Relaxed point defects in Lu2Sn2O7 (Fd-3m)

Each is one defect in a periodic cell, named by the atoms that it adds and removes. Nearby atoms may have rearranged, and its site needn't be the most stable one. Unless it was free, the lattice is the bulk crystal's, which may come from another functional.

One Lu vacancy (Lu15O56Sn16, charge -3), loosely relaxed in r2SCAN:
87
Lattice="0 10.2998 0 -10.2998 0 0 0 0 10.2998" pbc="T T T"
Lu -2.501 7.8 0.053
O -1.291 3.88 0.919
O -6.42 9.01 0.921
O -6.037 1.289 1.275
O -3.881 3.552 1.282
O -9.016 4.264 1.282
O -6.748 6.419 1.283
O -3.856 6.445 1.289
O -0.922 6.422 1.291
O -3.878 9.379 1.291
O -8.886 1.413 1.409
O -1.821 1.436 1.433
O -8.864 8.477 1.431
O -6.434 3.867 1.658
O -1.433 8.867 1.822
Lu -0.055 2.507 2.5
Lu -7.796 10.242 2.502
Sn -2.59 0.003 2.588
Sn -5.151 2.575 2.57
Sn -7.724 5.149 2.571
Lu -2.566 5.151 2.565
Sn -10.298 7.71 2.588
Lu -5.149 7.733 2.569
O -3.884 1.286 3.548
O -9.012 6.418 3.55
O -1.292 0.925 3.877
O -6.434 1.66 3.859
O -8.638 3.866 3.861
O -4.217 3.865 3.862
O -1.292 3.858 3.857
O -6.432 6.082 3.862
O -1.283 6.751 3.882
O -9.376 9.01 3.875
O -6.44 9.009 3.858
O -3.548 9.016 3.881
O -3.862 6.436 4.214
O -9.015 1.285 4.258
Sn -10.297 0.002 5.148
Sn -7.724 2.575 5.143
Lu -2.569 2.569 5.147
Lu 0.001 5.149 5.149
Sn -5.147 5.152 5.148
Lu -7.727 7.731 5.148
Lu -5.147 0.001 5.151
Sn -2.573 7.726 5.152
O -1.282 9.019 6.034
O -6.432 3.865 6.078
O -6.747 1.286 6.412
O -3.855 1.294 6.443
O -0.921 1.293 6.421
O -9.012 3.552 6.413
O -3.863 4.219 6.433
O -9.007 6.444 6.439
O -6.081 6.435 6.433
O -1.657 6.436 6.433
O -3.864 8.64 6.432
O -9.005 9.376 6.418
O -1.283 3.883 6.748
O -6.415 9.015 6.748
Sn -7.708 0.002 7.705
Sn -10.295 2.592 7.706
Lu -5.151 2.571 7.729
Lu -7.731 5.151 7.727
Sn -2.573 5.155 7.722
Sn -5.144 7.725 7.722
Lu -2.496 0.058 7.796
Lu -10.242 7.798 7.797
O -8.862 1.436 8.473
O -3.865 6.433 8.638
O -1.431 1.827 8.863
O -8.473 8.867 8.862
O -1.409 8.89 8.888
O -6.418 0.923 9.002
O -9.375 3.882 9.003
O -6.442 3.86 9.005
O -3.548 3.883 9.011
O -1.282 6.039 9.014
O -6.415 6.749 9.012
O -4.261 9.013 9.016
O -3.874 1.291 9.373
O -9.006 6.424 9.374
Lu -7.792 2.502 10.24
Sn -5.147 0.001 10.296
Sn -2.589 2.591 10.298
Lu -5.149 5.15 10.298
Sn -10.298 5.152 10.297
Sn -7.707 7.712 10.296

One Sn vacancy (Lu16O56Sn15, charge -4), loosely relaxed in r2SCAN:
87
Lattice="0 10.2998 0 -10.2998 0 0 0 0 10.2998" pbc="T T T"
Lu -10.299 0 0
Lu -7.702 2.596 0.012
O -1.249 3.823 0.926
O -6.475 9.05 0.926
O -3.896 3.497 1.232
O -6.802 6.4 1.232
O -3.87 6.425 1.229
O -0.925 6.472 1.25
O -3.825 9.374 1.248
O -9.007 1.29 1.293
O -6.035 1.309 1.31
O -1.65 1.28 1.282
O -8.99 4.259 1.312
O -9.017 8.65 1.282
O -1.28 9.018 1.646
O -6.43 3.867 1.681
Lu -7.7 0.008 2.599
Lu -10.287 2.597 2.6
Sn -5.114 2.627 2.627
Sn -7.671 5.183 2.627
Sn -0.002 7.723 2.578
Sn -2.575 10.295 2.578
Lu -2.705 5.154 2.699
Lu -5.139 7.593 2.698
O -3.894 1.234 3.499
O -9.067 6.4 3.497
O -1.247 0.925 3.825
O -4.003 3.802 3.799
O -6.498 6.3 3.799
O -9.371 9.05 3.824
O -6.431 1.682 3.866
O -8.617 3.869 3.87
O -1.247 3.869 3.871
O -1.226 6.802 3.903
O -6.427 9.049 3.869
O -3.498 9.07 3.901
O -3.799 6.497 3.999
O -8.989 1.311 4.259
Lu -2.71 2.695 5.148
Lu -0.005 5.147 5.149
Sn -2.629 7.669 5.112
Lu -5.154 10.295 5.147
Sn 0 10.297 5.149
Sn -7.67 2.626 5.184
Lu -7.601 7.594 5.154
O -1.314 8.987 6.039
O -6.497 3.797 6.299
O -6.804 1.226 6.396
O -3.876 1.232 6.428
O -9.066 3.496 6.4
O -9.064 6.422 6.427
O -1.686 6.43 6.431
O -3.87 8.614 6.43
O -0.923 1.246 6.476
O -3.798 3.995 6.498
O -6.301 6.497 6.498
O -9.053 9.37 6.475
O -1.225 3.903 6.804
O -6.396 9.069 6.803
Lu -5.147 2.701 7.599
Lu -7.597 5.145 7.593
Sn 0.001 2.577 7.723
Sn -2.629 5.111 7.67
Sn -5.187 7.668 7.671
Lu -0.011 7.698 7.702
Sn -7.723 10.296 7.722
Lu -2.596 10.283 7.699
O -3.871 6.426 8.614
O -9.017 1.281 8.651
O -6.473 0.925 9.049
O -1.279 1.647 9.019
O -9.368 3.825 9.05
O -1.314 6.036 8.989
O -8.653 9.018 9.019
O -4.257 8.984 8.987
O -1.289 9.007 9.007
O -6.43 3.869 9.06
O -3.501 3.896 9.067
O -6.4 6.8 9.069
O -3.824 1.245 9.371
O -9.055 6.477 9.376
Sn -2.576 2.576 10.297
Lu -5.152 5.148 10.296
Sn -0.001 5.146 10.299
Sn -7.722 7.722 10.297
Lu -2.596 7.699 10.285
Sn -5.15 10.295 10.296

One interstitial O atom (Lu16O57Sn16, charge -2), loosely relaxed in r2SCAN:
89
Lattice="0 10.2998 0 -10.2998 0 0 0 0 10.2998" pbc="T T T"
Lu 0 0.04 0.022
Lu -7.691 2.572 0.026
Lu -5.103 5.149 0.032
Sn -10.294 5.15 0.007
Sn -7.695 7.756 0.006
Lu -2.584 7.762 0.03
Sn -5.06 0.094 0.076
Sn -2.634 2.516 0.079
O -1.272 3.847 0.925
O -6.404 9.046 0.928
O -8.998 1.307 1.287
O -6.319 1.304 1.292
O -3.852 1.312 1.286
O -1.386 1.291 1.288
O -3.834 3.781 1.301
O -8.983 4.233 1.282
O -0.92 6.441 1.296
O -6.775 6.462 1.297
O -3.844 6.46 1.293
O -8.995 8.678 1.293
O -3.847 9.146 1.292
O -6.394 3.868 1.652
O -1.289 9.034 1.652
Lu -7.694 0.039 2.549
Sn -2.633 0.088 2.503
Sn -5.055 2.517 2.503
Lu -0.002 2.565 2.552
Sn -7.692 5.153 2.574
Lu -2.581 5.157 2.565
Sn -10.297 7.751 2.574
Lu -5.114 7.758 2.553
O -8.999 6.448 3.482
O -1.283 0.944 3.847
O -3.841 1.299 3.755
O -6.399 1.669 3.852
O -8.63 3.89 3.874
O -4.211 3.856 3.86
O -1.276 3.873 3.865
O -6.436 6.089 3.883
O -1.257 6.817 3.882
O -9.364 9.007 3.885
O -6.422 9.031 3.864
O -3.485 9.04 3.851
O -8.992 1.298 4.216
O -3.843 6.446 4.22
Sn -10.296 0.019 5.139
Lu -5.11 0.043 5.137
Sn -7.695 2.586 5.137
Lu -2.584 2.566 5.144
Lu -10.292 5.151 5.146
Sn -5.132 5.151 5.142
Lu -7.706 7.752 5.146
Sn -2.564 7.753 5.141
O -6.445 3.898 6.077
O -1.255 9.012 6.073
O -6.772 1.304 6.44
O -3.848 1.304 6.438
O -0.919 1.302 6.44
O -9.005 3.49 6.429
O -8.996 6.45 6.438
O -6.032 6.454 6.442
O -1.659 6.454 6.444
O -3.844 8.678 6.444
O -8.997 9.413 6.441
O -3.854 4.231 6.45
O -1.261 3.893 6.808
O -6.438 9.012 6.805
Sn -7.695 0.02 7.74
Lu -2.58 0.042 7.736
Sn -10.297 2.588 7.739
Lu -5.109 2.569 7.74
Lu -7.696 5.16 7.734
Sn -2.566 5.154 7.744
Lu -10.296 7.738 7.733
Sn -5.131 7.756 7.743
O -8.994 1.306 8.66
O -3.845 6.457 8.666
O -6.403 0.942 9.029
O -1.284 1.671 9.032
O -9.357 3.901 8.99
O -6.416 3.879 9.017
O -3.485 3.868 9.041
O -1.254 6.085 9.001
O -6.439 6.818 8.999
O -8.631 9.017 9.003
O -4.211 9.043 9.034
O -1.274 9.028 9.013
O -3.843 1.303 9.117
O -9.001 6.459 9.401

One interstitial O atom (Lu16O57Sn16, charge -1, atomic moments summing to 0.9 μB), loosely relaxed in r2SCAN:
89
Lattice="0 10.2998 0 -10.2998 0 0 0 0 10.2998" pbc="T T T"
Lu -10.287 0.025 0.008
Lu -7.706 2.583 0.012
Sn -10.294 5.154 0.006
Lu -5.118 5.16 0.011
Lu -2.569 7.747 0.013
Sn -7.696 7.754 0.004
Sn -5.074 0.077 0.051
Sn -2.618 2.531 0.052
O -1.277 3.854 0.934
O -6.404 9.046 0.934
O -8.998 1.303 1.291
O -6.298 1.305 1.289
O -3.849 1.31 1.28
O -1.4 1.299 1.287
O -3.839 3.757 1.292
O -8.989 4.231 1.286
O -0.92 6.447 1.295
O -6.771 6.458 1.293
O -3.846 6.457 1.293
O -8.994 8.678 1.294
O -3.847 9.158 1.289
O -6.397 3.866 1.647
O -1.288 9.042 1.649
Sn -2.62 0.074 2.532
Sn -5.072 2.532 2.532
Lu -7.712 0.025 2.573
Lu -10.288 2.578 2.573
Sn -7.694 5.153 2.576
Lu -2.569 5.166 2.577
Lu -5.128 7.741 2.574
Sn -10.296 7.751 2.576
O -8.997 6.45 3.483
O -3.844 1.302 3.747
O -1.278 0.948 3.849
O -6.408 1.66 3.853
O -8.631 3.888 3.873
O -4.202 3.865 3.857
O -1.277 3.872 3.863
O -6.431 6.09 3.877
O -1.26 6.817 3.878
O -9.36 9.014 3.88
O -6.423 9.031 3.865
O -3.491 9.036 3.852
O -8.992 1.299 4.218
O -3.844 6.45 4.218
Sn -10.295 0.018 5.144
Sn -7.696 2.59 5.142
Lu -10.292 5.152 5.146
Sn -5.132 5.154 5.145
Sn -2.561 7.753 5.143
Lu -5.117 0.033 5.153
Lu -2.579 2.571 5.154
Lu -7.706 7.746 5.15
O -6.438 3.895 6.077
O -1.257 9.016 6.074
O -6.774 1.305 6.441
O -3.847 1.303 6.438
O -0.916 1.304 6.441
O -9.001 3.496 6.433
O -3.849 4.234 6.445
O -9.001 6.452 6.44
O -6.039 6.455 6.44
O -1.652 6.454 6.441
O -3.845 8.675 6.442
O -8.995 9.408 6.44
O -1.26 3.892 6.806
O -6.433 9.016 6.805
Sn -7.697 0.019 7.738
Lu -2.575 0.034 7.723
Sn -10.295 2.591 7.737
Lu -5.114 2.574 7.726
Lu -7.702 5.16 7.731
Sn -2.561 5.156 7.739
Lu -10.298 7.742 7.735
Sn -5.131 7.753 7.738
O -8.994 1.307 8.662
O -3.845 6.455 8.665
O -6.409 0.95 9.029
O -1.278 1.662 9.031
O -9.358 3.896 8.997
O -6.418 3.875 9.016
O -3.489 3.872 9.034
O -1.258 6.087 9.005
O -6.434 6.817 9.002
O -8.631 9.019 9.005
O -4.202 9.038 9.031
O -1.276 9.032 9.016
O -3.843 1.304 9.128
O -8.998 6.458 9.399

One interstitial Lu atom (Lu17O56Sn16, charge +3), loosely relaxed in r2SCAN:
89
Lattice="0 10.2998 0 -10.2998 0 0 0 0 10.2998" pbc="T T T"
Lu -7.727 2.572 0.048
Sn -2.602 2.634 0.027
Sn -7.666 7.697 0.027
O -1.323 3.972 0.857
O -6.326 8.975 0.857
O -0.782 6.506 1.217
O -3.792 9.517 1.217
O -6.119 1.234 1.252
O -9.019 1.28 1.317
O -1.65 1.403 1.33
O -9.065 4.18 1.251
O -3.825 6.474 1.25
O -8.895 8.648 1.33
O -3.962 3.588 1.388
O -6.711 6.336 1.387
O -1.228 9.07 1.566
O -6.573 3.726 1.91
Lu -2.143 5.288 2.433
Lu -5.01 8.156 2.434
Lu -5.081 5.218 2.507
Sn -2.488 0.038 2.562
Sn -5.191 2.347 2.616
Lu -0.007 2.499 2.646
Sn -7.951 5.108 2.615
Sn -10.26 7.811 2.562
Lu -7.8 10.292 2.646
O -3.827 1.233 3.544
O -9.064 6.472 3.544
O -1.337 3.88 3.843
O -1.323 6.865 3.751
O -6.417 8.963 3.843
O -3.432 8.974 3.75
O -1.26 0.943 3.879
O -6.484 1.507 3.909
O -8.791 3.816 3.908
O -9.356 9.039 3.88
O -4.485 3.725 3.999
O -6.573 5.815 3.998
O -3.962 6.335 4.137
O -9.028 1.27 4.245
Sn -2.602 7.696 5.09
Sn -7.74 2.559 5.164
Lu -2.624 2.572 5.154
Lu -0.008 5.078 5.223
Lu -7.726 7.677 5.152
Lu -5.221 10.292 5.225
Sn -0.014 10.285 5.182
Sn -5.191 5.108 5.377
O -1.315 8.983 6.056
O -6.485 3.815 6.216
O -1.65 6.393 6.319
O -3.905 8.648 6.32
O -3.894 1.28 6.445
O -9.019 6.406 6.442
O -6.821 1.271 6.453
O -0.955 1.268 6.455
O -9.029 3.478 6.452
O -3.829 4.18 6.492
O -6.12 6.471 6.492
O -9.031 9.345 6.455
O -1.26 3.844 6.781
O -6.454 9.04 6.781
Lu -2.529 0.043 7.68
Lu -5.222 2.5 7.732
Sn -0.015 2.541 7.738
Lu -7.801 5.078 7.731
Sn -2.488 5.162 7.685
Lu -10.256 7.77 7.68
Sn -5.137 7.811 7.685
Sn -7.758 10.285 7.739
O -3.792 6.507 8.506
O -9.031 1.268 8.679
O -6.455 0.942 8.984
O -1.316 1.667 9.04
O -9.357 3.844 8.984
O -3.431 3.973 9.05
O -1.228 6.157 8.953
O -6.325 6.868 9.05
O -8.632 8.983 9.04
O -4.141 9.071 8.953
O -1.24 9.059 8.964
O -6.418 3.882 9.061
O -3.906 1.405 9.375
O -8.894 6.393 9.375
Lu -5.009 5.29 9.867
Sn -5.137 0.039 10.212
Sn -10.26 5.162 10.212
Lu -2.482 7.816 10.207
Lu -10.256 0.043 10.253

One interstitial Sn atom (Lu16O56Sn17, charge +4), loosely relaxed in r2SCAN:
89
Lattice="0 10.2998 0 -10.2998 0 0 0 0 10.2998" pbc="T T T"
Sn -2.591 2.625 0.016
Sn -7.675 7.709 0.015
O -1.315 3.951 0.874
O -6.347 8.982 0.871
O -6.138 1.259 1.24
O -9.038 4.162 1.238
O -0.803 6.485 1.239
O -3.813 9.496 1.237
O -9.027 1.272 1.301
O -1.664 1.39 1.329
O -3.908 6.389 1.334
O -8.907 8.635 1.329
O -3.963 3.617 1.395
O -6.677 6.332 1.389
O -1.244 9.054 1.573
O -6.482 3.814 1.92
Sn -5.091 5.201 2.521
Lu -2.141 5.255 2.469
Lu -5.046 8.158 2.468
Lu -7.81 -0.001 2.637
Sn -2.501 0.031 2.566
Sn -5.176 2.333 2.602
Lu -0.001 2.489 2.637
Sn -7.963 5.122 2.6
Sn -10.266 7.799 2.566
O -3.816 1.257 3.563
O -9.037 6.485 3.561
O -1.314 6.85 3.773
O -3.446 8.979 3.77
O -1.259 0.932 3.876
O -6.476 1.528 3.9
O -8.769 3.825 3.899
O -4.496 3.811 3.913
O -1.316 3.862 3.861
O -6.481 5.808 3.908
O -9.366 9.04 3.877
O -6.436 8.985 3.861
O -3.963 6.328 4.105
O -9.027 1.273 4.244
Sn -2.59 7.708 5.098
Lu -2.544 2.531 5.193
Sn -7.738 2.562 5.162
Lu -0.003 5.086 5.233
Lu -7.766 7.756 5.192
Lu -5.213 10.299 5.234
Sn -0.014 10.285 5.18
Sn -5.177 5.122 5.392
O -1.31 8.988 6.073
O -6.478 3.825 6.196
O -1.665 6.394 6.333
O -3.904 8.634 6.331
O -0.958 1.275 6.447
O -9.028 3.479 6.45
O -9.028 6.422 6.45
O -9.024 9.342 6.448
O -6.82 1.273 6.451
O -3.878 1.272 6.453
O -3.817 4.162 6.469
O -6.137 6.485 6.465
O -1.26 3.847 6.792
O -6.451 9.041 6.792
Lu -2.541 0.026 7.697
Lu -5.213 2.491 7.727
Sn -0.015 2.543 7.738
Lu -7.811 5.087 7.725
Sn -2.501 5.158 7.693
Lu -10.273 7.758 7.697
Sn -5.141 7.799 7.691
Sn -7.756 10.285 7.738
O -3.814 6.486 8.528
O -9.025 1.275 8.681
O -6.453 0.932 8.983
O -1.311 1.65 9.035
O -9.368 3.847 8.982
O -6.437 3.865 9.039
O -3.447 3.954 9.045
O -1.245 6.151 8.97
O -6.348 6.853 9.041
O -8.649 8.988 9.034
O -1.268 9.031 8.991
O -4.148 9.055 8.969
O -3.905 1.393 9.39
O -8.907 6.395 9.389
Lu -5.047 5.256 9.868
Sn -5.142 0.033 10.225
Sn -10.266 5.157 10.225
Lu -2.496 7.804 10.221
Lu -10.274 0.026 10.264
Lu -7.768 2.531 10.265

One interstitial Sn atom (Lu16O56Sn17, charge +2), loosely relaxed in r2SCAN:
89
Lattice="0 10.2998 0 -10.2998 0 0 0 0 10.2998" pbc="T T T"
O -1.398 3.761 0.618
O -6.457 8.991 0.905
O -1.986 1.118 1.055
O -4.037 3.16 1.053
O -6.236 1.226 1.25
O -9.101 1.316 1.323
O -3.833 6.348 1.322
O -6.786 6.456 1.268
O -8.991 8.663 1.268
O -3.921 9.215 1.251
O -9.112 4.273 1.405
O -0.878 6.343 1.403
O -6.523 3.886 1.555
O -1.261 8.93 1.559
Sn -5.4 2.545 2.52
Sn -2.517 2.641 2.452
Lu -5.214 7.698 2.516
Sn -2.603 10.056 2.52
Lu -7.75 10.233 2.516
Sn -7.71 5.222 2.565
Sn -10.225 7.741 2.565
Lu -9.945 2.71 2.795
Lu -2.436 5.509 2.792
O -3.945 1.207 3.171
O -8.989 6.461 3.582
O -1.293 0.822 3.706
O -4.334 3.855 3.702
O -6.388 6.121 3.831
O -6.432 9.016 3.825
O -9.327 9.062 3.831
O -6.449 1.582 3.914
O -8.44 3.894 3.904
O -1.252 7.008 3.905
O -3.564 9.004 3.915
O -1.076 4.072 4.098
O -9.007 1.36 4.274
O -3.791 6.445 4.269
Sn -0.004 0.015 5.108
Sn -5.134 5.145 5.106
Lu -5.152 10.297 5.118
Sn -7.668 2.581 5.228
Lu -7.675 7.772 5.174
Sn -2.569 7.781 5.228
Lu -10.158 5.294 5.283
Lu -2.394 2.753 5.443
O -6.334 3.836 6.108
O -1.313 9.113 6.108
O -3.82 1.33 6.337
O -0.819 1.436 6.303
O -3.709 4.333 6.297
O -6.046 6.424 6.412
O -9.025 9.402 6.413
O -6.784 1.269 6.473
O -8.956 3.589 6.463
O -8.907 6.542 6.54
O -1.559 6.493 6.462
O -3.88 8.666 6.473
O -6.439 9.009 6.77
O -1.245 3.904 6.992
Lu -5.226 2.509 7.687
Sn -10.211 2.582 7.734
Sn -2.568 5.238 7.733
Sn -5.183 7.71 7.72
Lu -2.637 10.225 7.684
Sn -7.739 10.265 7.72
Lu -7.683 5.174 7.776
Lu -10.273 7.766 7.778
O -8.997 1.268 8.667
O -3.881 6.451 8.667
O -1.267 1.524 8.862
O -3.627 3.88 8.858
O -6.47 0.896 9.012
O -6.445 3.816 9.007
O -6.453 6.761 8.999
O -8.686 8.995 8.999
O -4.252 8.977 9.012
O -1.333 9.005 9.007
O -9.316 3.841 9.064
O -1.307 6.135 9.062
O -3.942 1.206 9.156
O -9.03 6.418 9.404
Sn -2.638 2.512 9.918
Lu -7.758 2.514 10.239
Lu -2.634 7.692 10.239
Lu -5.154 5.095 10.289
Sn -0.029 5.122 10.298
Sn -7.734 7.714 10.27
Sn -5.169 10.278 10.29
Lu -0.055 10.296 10.29

One interstitial Sn atom (Lu16O56Sn17, charge +3, atomic moments summing to 0.9 μB), loosely relaxed in r2SCAN:
89
Lattice="0 10.2998 0 -10.2998 0 0 0 0 10.2998" pbc="T T T"
Sn -0.027 5.124 0.016
O -1.392 3.765 0.797
O -6.456 8.991 0.902
O -1.941 1.188 1.134
O -3.966 3.206 1.131
O -6.203 1.236 1.257
O -9.062 1.291 1.296
O -3.858 6.387 1.296
O -6.791 6.46 1.267
O -8.988 8.658 1.267
O -3.912 9.247 1.258
O -9.078 4.261 1.378
O -0.889 6.376 1.376
O -6.493 3.896 1.561
O -1.252 8.96 1.563
Sn -5.379 2.557 2.528
Sn -2.489 2.665 2.523
Lu -5.227 7.714 2.517
Sn -2.592 10.074 2.53
Lu -7.735 10.221 2.517
Sn -7.708 5.216 2.562
Sn -10.232 7.743 2.562
Lu -9.889 2.666 2.734
Lu -2.481 5.561 2.732
O -3.882 1.269 3.214
O -9.005 6.444 3.565
O -1.295 0.922 3.704
O -4.231 3.856 3.7
O -6.385 6.096 3.825
O -6.443 9.006 3.839
O -9.353 9.065 3.825
O -6.421 1.59 3.919
O -8.473 3.884 3.893
O -1.185 3.964 3.942
O -1.265 6.976 3.892
O -3.557 9.031 3.92
O -8.986 1.339 4.258
O -3.811 6.465 4.255
Sn -0.002 0.025 5.109
Sn -5.124 5.148 5.108
Sn -7.667 2.576 5.22
Lu -10.204 5.245 5.237
Lu -7.697 7.751 5.169
Sn -2.574 7.782 5.219
Lu -5.177 10.271 5.161
Lu -2.445 2.702 5.498
O -6.329 3.826 6.084
O -1.323 9.119 6.084
O -0.831 1.417 6.324
O -3.728 4.32 6.318
O -3.84 1.309 6.377
O -8.966 3.576 6.45
O -6.067 6.418 6.411
O -1.572 6.483 6.448
O -9.031 9.381 6.411
O -6.788 1.266 6.47
O -8.962 6.487 6.484
O -3.883 8.661 6.471
O -6.448 9.001 6.768
O -1.246 3.902 6.942
Lu -5.235 2.504 7.709
Sn -10.217 2.579 7.73
Sn -2.57 5.232 7.728
Sn -5.185 7.705 7.714
Lu -2.643 10.214 7.708
Sn -7.743 10.263 7.714
Lu -7.701 5.171 7.755
Lu -10.278 7.748 7.756
O -8.994 1.269 8.657
O -3.88 6.454 8.657
O -1.263 1.551 8.897
O -3.599 3.884 8.894
O -6.465 0.899 9.006
O -6.454 3.83 8.998
O -6.454 6.759 8.997
O -8.689 8.995 8.997
O -4.25 8.983 9.007
O -1.319 8.996 8.998
O -9.352 3.833 9.071
O -1.317 6.097 9.069
O -3.925 1.223 9.205
O -9.035 6.414 9.385
Sn -2.62 2.531 9.975
Lu -7.743 2.515 10.228
Lu -2.633 7.706 10.228
Lu -5.176 5.139 10.262
Sn -7.739 7.71 10.265
Sn -5.169 10.279 10.288
Lu -0.009 10.273 10.262

O in place of one Lu atom (Lu15O57Sn16, charge +1, atomic moments summing to 1.8 μB), loosely relaxed in r2SCAN:
88
Lattice="0 10.2998 0 -10.2998 0 0 0 0 10.2998" pbc="T T T"
Sn -5.2 0.017 0.006
Sn -2.642 2.603 0.002
Sn -10.282 5.099 0.006
Sn -7.697 7.657 0.002
Lu -7.574 2.726 0.09
Lu -2.477 7.819 0.051
O -1.32 3.878 0.928
O -6.421 8.98 0.928
O -9.141 1.159 0.984
O -6.171 1.283 1.326
O -3.926 3.548 1.293
O -9.017 4.128 1.326
O -6.751 6.373 1.293
O -0.891 6.425 1.262
O -3.828 6.471 1.284
O -3.875 9.408 1.262
O -1.803 1.431 1.406
O -8.868 8.497 1.406
O -6.477 3.822 1.724
O -1.404 8.895 1.796
Lu -0.181 2.56 2.55
Sn -2.594 0.004 2.576
Sn -5.153 2.559 2.609
Sn -7.74 5.146 2.61
Lu -2.588 5.174 2.571
Sn -10.296 7.705 2.576
Lu -5.124 7.711 2.572
Lu -7.739 10.12 2.551
O -3.878 1.274 3.532
O -9.025 6.421 3.533
O -1.306 3.849 3.833
O -6.45 8.995 3.832
O -1.317 0.952 3.88
O -6.393 1.626 3.937
O -8.673 3.906 3.937
O -4.208 3.851 3.882
O -6.448 6.091 3.882
O -1.285 6.745 3.858
O -9.346 8.983 3.88
O -3.554 9.014 3.858
O -9.012 1.287 4.026
O -3.866 6.433 4.214
Sn -10.279 0.021 5.102
Sn -7.751 2.549 5.127
Lu -2.62 2.585 5.142
Lu -0.031 5.192 5.126
Lu -7.712 7.678 5.141
Sn -2.565 7.734 5.127
Lu -5.107 10.268 5.127
Sn -5.152 5.147 5.15
O -1.265 9.034 5.995
O -6.45 3.849 6.061
O -3.887 1.3 6.429
O -0.852 1.288 6.429
O -9 6.413 6.428
O -1.65 6.468 6.428
O -3.832 8.65 6.427
O -9.011 9.448 6.428
O -6.89 1.306 6.503
O -8.993 3.408 6.504
O -3.883 4.229 6.46
O -6.071 6.417 6.459
O -1.31 3.919 6.694
O -6.382 8.989 6.695
Lu -2.553 0.009 7.745
Lu -5.138 2.614 7.701
Sn -0.123 2.657 7.701
Lu -7.687 5.162 7.702
Sn -2.569 5.19 7.714
Sn -5.109 7.731 7.714
Lu -10.292 7.75 7.741
Sn -7.643 10.177 7.701
O -3.803 6.496 8.67
O -1.501 1.808 8.848
O -8.493 8.799 8.848
O -1.392 8.908 8.87
O -6.413 3.886 9.033
O -3.532 3.931 9.016
O -1.2 6.01 8.969
O -6.368 6.768 9.017
O -4.291 9.1 8.967
O -6.572 0.946 9.053
O -9.118 1.181 9.077
O -9.352 3.729 9.052
O -3.999 1.373 9.396
O -8.926 6.3 9.397
O -9.701 0.592 10.155
Lu -5.068 5.23 10.253

O in place of one Lu atom (Lu15O57Sn16, charge -1), loosely relaxed in r2SCAN:
88
Lattice="0 10.2998 0 -10.2998 0 0 0 0 10.2998" pbc="T T T"
Lu -5.24 5.059 0.056
O -0.618 9.714 0.18
O -1.354 3.963 0.894
O -6.341 8.948 0.895
O -0.966 6.502 1.248
O -6.022 1.218 1.305
O -3.935 3.543 1.274
O -9.085 4.28 1.308
O -6.758 6.366 1.276
O -3.889 6.411 1.26
O -3.801 9.333 1.252
O -8.903 1.399 1.426
O -1.222 9.082 1.392
O -1.851 1.541 1.485
O -8.765 8.45 1.476
O -6.491 3.811 1.636
Sn -2.627 0.068 2.548
Lu -0.018 2.533 2.531
Sn -10.233 7.676 2.546
Lu -7.768 10.28 2.527
Sn -5.179 2.555 2.574
Sn -7.746 5.122 2.576
Lu -2.586 5.15 2.572
Lu -5.15 7.716 2.572
O -3.914 1.274 3.576
O -9.028 6.388 3.575
O -4.229 3.862 3.842
O -6.44 6.071 3.845
O -1.323 6.888 3.783
O -3.419 8.982 3.79
O -1.305 0.844 3.875
O -6.472 1.644 3.855
O -8.656 3.83 3.858
O -1.304 3.878 3.864
O -9.453 8.999 3.87
O -6.422 8.998 3.864
O -3.863 6.439 4.222
O -9.043 1.261 4.305
Lu -2.581 2.579 5.146
Sn -5.153 5.146 5.137
Lu -7.718 7.719 5.145
Lu -5.169 0.005 5.162
Sn -7.739 2.561 5.159
Lu -10.293 5.125 5.163
Sn -2.559 7.741 5.165
Sn -0.033 10.266 5.189
O -6.439 3.86 6.081
O -1.646 6.373 6.342
O -3.92 8.655 6.35
O -1.298 8.998 6.263
O -6.73 1.282 6.42
O -0.945 1.298 6.422
O -9.017 3.568 6.423
O -3.868 4.196 6.415
O -6.102 6.432 6.417
O -8.998 9.354 6.419
O -3.838 1.284 6.473
O -9.014 6.46 6.47
O -1.282 3.867 6.749
O -6.429 9.017 6.747
Lu -5.168 2.579 7.727
Sn -0.001 2.594 7.711
Lu -7.722 5.129 7.725
Sn -2.566 5.137 7.683
Sn -5.161 7.734 7.685
Sn -7.702 10.298 7.709
Lu -2.521 0.163 7.792
Lu -10.131 7.779 7.792
O -8.882 1.416 8.466
O -3.805 6.494 8.556
O -1.447 1.833 8.87
O -8.462 8.85 8.865
O -6.42 0.894 9.018
O -6.476 3.824 9.007
O -9.405 3.877 9.02
O -3.564 3.923 9.007
O -1.283 6.128 8.961
O -6.373 6.733 9.008
O -4.171 9.015 8.965
O -1.223 9.067 9.284
O -3.873 1.304 9.378
O -8.993 6.424 9.377
Lu -7.83 2.468 10.239
Lu -2.7 7.596 10.211
Sn -2.608 2.635 10.294
Sn -0.021 5.183 10.284
Sn -7.662 7.692 10.291
Sn -5.117 10.279 10.285
